Relaxed crystal structures

LaAu3Ge2 (C2/m), relaxed in r2SCAN:
{"group": "C2/m", "cell": {"a": 16.993, "b": 4.494, "c": 10.131, "beta": 104.65}, "sites": [["La", "2a", 0, 0, 0], ["La", "4i", 0.1717, 0, 0.7067], ["Au", "2d", 0, 0.5, 0.5], ["Au", "4i", 0.015, 0, 0.3423], ["Au", "4i", 0.1919, 0, 0.363], ["Au", "4i", 0.3384, 0, 0.0576], ["Au", "4i", 0.3788, 0, 0.8092], ["Ge", "4i", 0.1965, 0, 0.1], ["Ge", "4i", 0.3415, 0, 0.5321], ["Ge", "4i", 0.4758, 0, 0.2259]]}

LaAu2In4 (Pnma), relaxed in r2SCAN:
{"group": "Pnma", "cell": {"a": 18.626, "b": 4.715, "c": 7.481}, "sites": [["La", "4c", 0.1415, 0.25, 0.0233], ["Au", "4c", 0.2162, 0.25, 0.5334], ["Au", "4c", 0.4634, 0.25, 0.7434], ["In", "4c", 0.0659, 0.25, 0.4815], ["In", "4c", 0.3106, 0.25, 0.2337], ["In", "4c", 0.316, 0.25, 0.8258], ["In", "4c", 0.4648, 0.25, 0.3564]]}

LaAuPb (P63/mmc), relaxed in r2SCAN:
{"group": "P6_3/mmc", "cell": {"a": 4.831, "c": 8.248}, "sites": [["La", "2a", 0, 0, 0], ["Au", "2c", "1/3", "2/3", 0.25], ["Pb", "2d", "1/3", "2/3", 0.75]]}

LaAuIn (P-62m), relaxed in r2SCAN:
{"group": "P-62m", "cell": {"a": 7.835, "c": 4.305}, "sites": [["La", "3f", 0.4143, 0, 0], ["Au", "1a", 0, 0, 0], ["Au", "2d", "1/3", "2/3", 0.5], ["In", "3g", 0.7546, 0, 0.5]]}
